Relaxed point defects in Hg5Cd5Te2S8 (C2)

Each is one defect in a periodic cell, named by the atoms that it adds and removes. Nearby atoms may have rearranged, and its site needn't be the most stable one. Unless it was free, the lattice is the bulk crystal's, which may come from another functional.

One Cd vacancy (Cd14Hg15S24Te6), relaxed in r2SCAN+rVV10:
59
Lattice="6.7007 -9.0147 0.0044 0 18.0293 0 -0.0614 0 13.3537" pbc="T T T"
Te 1.929 -1.343 0.825
Te 1.899 4.452 0.825
Te 1.953 10.407 0.781
Hg 4.086 0.365 1.546
Hg 4.07 11.811 1.877
Hg 4.042 5.903 1.96
S 5.917 -1.459 2.099
S 6.094 4.428 2.144
Hg 1.38 8.38 2.923
Hg 1.072 2.908 3.004
Hg 1.101 15.088 3.071
S 5.68 -7.563 3.417
S 3.301 -4.331 3.447
S 3.322 1.602 3.586
S 3.59 7.668 3.643
Cd 5.333 -2.98 4.09
Cd 5.462 2.892 4.117
S 0.768 10.461 4.655
S 0.72 4.756 4.792
S 0.531 16.666 4.856
Cd 2.686 12.027 5.243
Cd 2.639 -0.126 5.347
Cd 2.844 6.015 5.395
S 4.966 10.712 5.377
S 4.712 -1.442 6.031
S 4.77 4.478 6.017
Cd 0.08 3.1 6.583
Cd 0.017 9.059 6.611
Cd 0.073 14.97 6.618
S 1.981 1.536 7.226
S 1.94 7.489 7.312
S 2.028 13.447 7.262
Cd 3.965 -3.046 7.856
Cd 3.991 2.939 7.89
Cd 3.963 8.637 8.15
S 5.955 -4.499 8.526
S 5.984 1.5 8.567
S 6.064 7.442 8.614
Cd 1.312 0.012 9.117
Cd 1.23 5.957 9.244
Cd 1.248 11.987 9.195
S 3.327 10.543 9.658
S 3.219 -1.554 9.799
S 3.226 4.476 9.783
Hg 5.259 -0.187 10.405
Hg 5.228 -5.915 10.525
Hg 5.248 5.846 10.558
S 0.61 1.597 10.991
S 0.689 13.576 11.115
S 0.62 7.516 11.162
Hg 2.554 9.256 11.708
Hg 2.571 3.077 11.853
Hg 2.579 -2.83 11.952
Te 4.777 1.567 12.548
Hg -0.056 17.92 12.624
Te 4.414 7.362 12.729
Te 4.573 -4.615 12.837
Hg 6.578 -2.688 13.283
Hg 0.149 12.425 13.288
